Relaxed crystal structures

CaPt2Si (I4/mcm), relaxed in r2SCAN:
{"group": "I4/mcm", "cell": {"a": 6.868, "c": 6.212}, "sites": [["Pt", "8h", 0.1849, 0.6849, 0], ["Ca", "4a", 0, 0, 0.25], ["Si", "4b", 0, 0.5, 0.25]]}

Ca2PtBi (P4/mmm), relaxed in PBE:
{"group": "P4/mmm", "cell": {"a": 5.383, "c": 3.568}, "sites": [["Ca", "2e", 0, 0.5, 0.5], ["Pt", "1a", 0, 0, 0], ["Bi", "1c", 0.5, 0.5, 0]]}

Mg3Pt (I4/mcm), relaxed in r2SCAN:
{"group": "I4/mcm", "cell": {"a": 5.792, "c": 8.54}, "sites": [["Mg", "8h", 0.2136, 0.7136, 0], ["Mg", "4a", 0, 0, 0.25], ["Pt", "4b", 0, 0.5, 0.25]]}

PtCd3 (P4/mmm), relaxed in r2SCAN:
{"group": "P4/mmm", "cell": {"a": 4.25, "c": 4.1}, "sites": [["Pt", "1a", 0, 0, 0], ["Cd", "1c", 0.5, 0.5, 0], ["Cd", "2e", 0, 0.5, 0.5]]}

Pt2InAl (I4/mcm), relaxed in PBE:
{"group": "I4/mcm", "cell": {"a": 6.663, "c": 6.123}, "sites": [["Pt", "8h", 0.2161, 0.7161, 0], ["In", "4a", 0, 0, 0.25], ["Al", "4b", 0, 0.5, 0.25]]}

CaMgPt2 (P4/mmm), relaxed in r2SCAN:
{"group": "P4/mmm", "cell": {"a": 4.843, "c": 3.078}, "sites": [["Ca", "1a", 0, 0, 0], ["Mg", "1c", 0.5, 0.5, 0], ["Pt", "2e", 0, 0.5, 0.5]]}

BaMgPt2 (I4/mcm), relaxed in r2SCAN:
{"group": "I4/mcm", "cell": {"a": 7.371, "c": 6.777}, "sites": [["Pt", "8h", 0.2046, 0.7046, 0], ["Ba", "4a", 0, 0, 0.25], ["Mg", "4b", 0, 0.5, 0.25]]}

Pt2AgGa (I4/mcm), relaxed in r2SCAN:
{"group": "I4/mcm", "cell": {"a": 5.722, "c": 7.555}, "sites": [["Pt", "8h", 0.2193, 0.7193, 0], ["Ag", "4a", 0, 0, 0.25], ["Ga", "4b", 0, 0.5, 0.25]]}

Pt2NiSi (I4/mcm), relaxed in r2SCAN:
{"group": "I4/mcm", "cell": {"a": 5.422, "c": 7.298}, "sites": [["Pt", "8h", 0.2052, 0.7052, 0], ["Ni", "4a", 0, 0, 0.25], ["Si", "4b", 0, 0.5, 0.25]]}

Cu2PtGe (P4/mmm), relaxed in r2SCAN:
{"group": "P4/mmm", "cell": {"a": 3.715, "c": 3.878}, "sites": [["Cu", "2e", 0, 0.5, 0.5], ["Pt", "1a", 0, 0, 0], ["Ge", "1c", 0.5, 0.5, 0]]}

Sr3Pt (I4/mcm), relaxed in PBE:
{"group": "I4/mcm", "cell": {"a": 7.494, "c": 10.219}, "sites": [["Sr", "8h", 0.1704, 0.6704, 0], ["Sr", "4a", 0, 0, 0.25], ["Pt", "4b", 0, 0.5, 0.25]]}

Pt2CdGa (P4/mmm), relaxed in r2SCAN:
{"group": "P4/mmm", "cell": {"a": 4.104, "c": 3.78}, "sites": [["Pt", "2e", 0, 0.5, 0.5], ["Cd", "1a", 0, 0, 0], ["Ga", "1c", 0.5, 0.5, 0]]}

Pt2NiGe (I4/mcm), relaxed in PBE:
{"group": "I4/mcm", "cell": {"a": 5.518, "c": 7.541}, "sites": [["Pt", "8h", 0.2209, 0.7209, 0], ["Ni", "4a", 0, 0, 0.25], ["Ge", "4b", 0, 0.5, 0.25]]}
